Relaxed surfaces of HgS16Zn15Ga2Cl12Al2 (P-4)

Miller indices refer to the conventional cell with roughly a = 5.3 Å, c = 36.4 Å. A slab's termination, or an adsorbate's site, needn't be the most stable one. Unless it was free, the lattice is the bulk crystal's, which may come from another functional.

A (001) slab (2 Al, 12 Cl, 2 Ga, 1 Hg, 16 S and 15 Zn atoms), relaxed in r2SCAN+rVV10 with the first 34 atoms held:
48
Lattice="5.3386 0 0 0 5.3386 0 0 0 48.1802" pbc="T T F"
Cl 3.875 1.258 11.852
Cl 1.464 4.08 11.852
Al 2.669 0 13.269
Cl 1.366 1.324 14.213
Cl 3.973 4.015 14.213
Cl 4.014 1.344 16.739
Cl 1.325 3.994 16.739
Zn 0 0 18.048
Zn 2.669 2.669 18.049
S 1.333 1.336 19.382
S 4.006 4.003 19.382
Zn 2.669 0 20.725
Zn 0 2.669 20.739
S 3.995 1.332 22.084
S 1.344 4.006 22.084
Zn 0 0 23.426
Zn 2.669 2.669 23.447
S 1.315 1.339 24.782
S 4.024 3.999 24.782
Zn 2.669 0 26.227
Ga 0 2.669 26.203
S 3.902 1.495 27.453
S 1.437 3.843 27.453
Hg 0 0 28.925
S 1.495 1.437 30.396
S 3.843 3.902 30.396
Ga 2.669 0 31.646
Zn 0 2.669 31.622
S 3.999 1.315 33.067
S 1.339 4.024 33.067
Zn 0 0 34.423
Zn 2.669 2.669 34.402
S 1.332 1.344 35.765
S 4.006 3.995 35.765
Cl 4.029 1.386 7.022
Cl 1.309 3.953 7.022
Al 0 2.669 8.003
Cl 1.255 1.462 9.425
Cl 4.083 3.877 9.425
Zn 0 0 10.641
Zn 2.669 0 37.109
Zn 0 2.669 37.126
S 4.002 1.331 38.468
S 1.337 4.007 38.468
Zn 0 0 39.804
Zn 2.669 2.669 39.802
Cl 1.333 1.337 41.121
Cl 4.005 4.002 41.121

A (001) slab (4 Al, 24 Cl, 4 Ga, 2 Hg, 32 S and 30 Zn atoms), relaxed in r2SCAN+rVV10:
96
Lattice="7.5499 0 0 0 7.5499 0 0 0 50.7061" pbc="T T F"
Cl 3.739 1.935 8.087
Cl 3.811 5.615 8.087
Cl 7.249 1.905 8.17
Cl 0.3 5.644 8.17
Zn 0 0 9.385
Al 5.367 2.15 9.376
Al 2.183 5.4 9.376
Cl 5.616 0.249 10.558
Cl 1.934 7.301 10.558
Cl 1.932 3.761 10.652
Cl 5.618 3.789 10.652
Cl 0.02 1.873 13.158
Cl 3.76 1.869 13.167
Cl 3.79 5.681 13.167
Cl 7.53 5.677 13.158
Zn 0 0 14.487
Zn 3.775 0 14.5
Zn 0 3.775 14.452
Zn 3.775 3.775 14.453
S 1.884 0.002 15.822
S 1.887 3.773 15.794
S 5.663 3.776 15.794
S 5.666 7.548 15.822
Zn 1.886 1.896 17.165
Zn 5.663 1.896 17.152
Zn 1.887 5.654 17.152
Zn 5.664 5.654 17.165
S 3.782 1.887 18.509
S 7.542 1.896 18.511
S 0.008 5.654 18.511
S 3.768 5.663 18.509
Zn 0 0 19.85
Zn 3.775 0 19.869
Zn 0 3.775 19.879
Zn 3.775 3.775 19.856
S 1.877 0.017 21.207
S 1.899 3.758 21.212
S 5.651 3.792 21.212
S 5.673 7.533 21.207
Ga 1.888 1.886 22.631
Ga 5.662 5.664 22.631
Zn 5.662 1.886 22.654
Zn 1.888 5.664 22.654
S 3.734 1.701 23.881
S 0.041 2.072 23.88
S 7.509 5.478 23.88
S 3.816 5.849 23.881
Hg 0 0 25.355
Hg 3.775 3.775 25.351
S 5.476 0.041 26.825
S 5.846 3.734 26.826
S 1.703 3.816 26.826
S 2.074 7.509 26.825
Zn 1.889 1.887 28.052
Ga 5.661 1.887 28.076
Ga 1.889 5.663 28.076
Zn 5.661 5.662 28.052
S 3.792 1.898 29.5
S 7.533 1.876 29.494
S 0.017 5.674 29.494
S 3.758 5.652 29.5
Zn 3.775 0 30.837
Zn 0 3.775 30.827
Zn 0 0 30.85
Zn 3.775 3.775 30.857
S 1.888 0.007 32.197
S 1.879 3.767 32.195
S 5.671 3.783 32.195
S 5.661 7.543 32.197
Zn 5.671 1.889 33.542
Zn 1.879 5.661 33.542
Zn 1.879 1.888 33.554
Zn 5.671 5.662 33.554
S 3.777 1.891 34.884
S 7.548 1.888 34.912
S 0.001 5.662 34.912
S 3.773 5.659 34.884
Zn 3.775 0 36.206
Zn 3.775 3.775 36.219
Zn 0 0 36.253
Zn 0 3.775 36.254
Cl 5.644 0.015 37.539
Cl 1.902 3.795 37.549
Cl 5.648 3.755 37.549
Cl 1.906 7.535 37.539
Cl 3.526 1.841 40.148
Cl 7.536 1.843 40.054
Cl 0.014 5.706 40.054
Cl 4.024 5.709 40.148
Al 1.625 1.592 41.33
Zn 3.775 3.775 41.321
Al 5.925 5.958 41.33
Cl 1.87 3.474 42.536
Cl 5.68 4.075 42.536
Cl 5.71 0.036 42.619
Cl 1.84 7.514 42.619

A (001) slab (4 Al, 24 Cl, 4 Ga, 2 Hg, 32 S and 30 Zn atoms), relaxed in r2SCAN+rVV10 with the first 52 atoms held:
96
Lattice="5.3386 0 0 0 5.3386 0 0 0 84.7463" pbc="T T F"
Zn 0 0 23.426
Zn 2.669 2.669 23.447
S 1.315 1.339 24.782
S 4.024 3.999 24.782
Zn 2.669 0 26.227
Ga 0 2.669 26.203
S 3.902 1.495 27.453
S 1.437 3.843 27.453
Hg 0 0 28.925
S 1.495 1.437 30.396
S 3.843 3.902 30.396
Ga 2.669 0 31.646
Zn 0 2.669 31.622
S 3.999 1.315 33.067
S 1.339 4.024 33.067
Zn 0 0 34.423
Zn 2.669 2.669 34.402
S 1.332 1.344 35.765
S 4.006 3.995 35.765
Zn 2.669 0 37.11
Zn 0 2.669 37.124
S 4.003 1.333 38.467
S 1.336 4.006 38.467
Zn 0 0 39.802
Zn 2.669 2.669 39.801
Cl 1.344 1.325 41.11
Cl 3.994 4.014 41.11
Cl 4.015 1.366 43.636
Cl 1.324 3.973 43.636
Al 0 2.669 44.58
Cl 1.258 1.464 45.998
Cl 4.08 3.875 45.998
Zn 0 0 47.208
Cl 3.875 1.258 48.418
Cl 1.464 4.08 48.418
Al 2.669 0 49.835
Cl 1.366 1.324 50.779
Cl 3.973 4.015 50.779
Cl 4.014 1.344 53.305
Cl 1.325 3.994 53.305
Zn 0 0 54.614
Zn 2.669 2.669 54.615
S 1.333 1.336 55.948
S 4.006 4.003 55.948
Zn 2.669 0 57.291
Zn 0 2.669 57.306
S 3.995 1.332 58.65
S 1.344 4.006 58.65
Zn 0 0 59.992
Zn 2.669 2.669 60.013
S 1.315 1.339 61.349
S 4.024 3.999 61.349
Cl 4.029 1.386 7.022
Cl 1.309 3.953 7.022
Al 0 2.669 8.003
Cl 1.255 1.462 9.425
Cl 4.083 3.877 9.425
Zn 0 0 10.641
Cl 3.875 1.258 11.852
Cl 1.464 4.08 11.852
Al 2.669 0 13.269
Cl 1.366 1.324 14.213
Cl 3.973 4.015 14.213
Cl 4.014 1.344 16.739
Cl 1.325 3.994 16.739
Zn 0 0 18.048
Zn 2.669 2.669 18.049
S 1.333 1.336 19.382
S 4.006 4.003 19.382
Zn 2.669 0 20.725
Zn 0 2.669 20.739
S 3.995 1.332 22.084
S 1.344 4.006 22.084
Zn 2.669 0 62.793
Ga 0 2.669 62.769
S 3.902 1.495 64.019
S 1.437 3.843 64.019
Hg 0 0 65.491
S 1.495 1.437 66.962
S 3.843 3.902 66.962
Ga 2.669 0 68.212
Zn 0 2.669 68.189
S 3.999 1.315 69.633
S 1.339 4.024 69.633
Zn 0 0 70.989
Zn 2.669 2.669 70.968
S 1.332 1.344 72.332
S 4.006 3.995 72.332
Zn 2.669 0 73.676
Zn 0 2.669 73.692
S 4.002 1.331 75.034
S 1.337 4.007 75.034
Zn 0 0 76.37
Zn 2.669 2.669 76.368
Cl 1.333 1.337 77.687
Cl 4.005 4.002 77.687
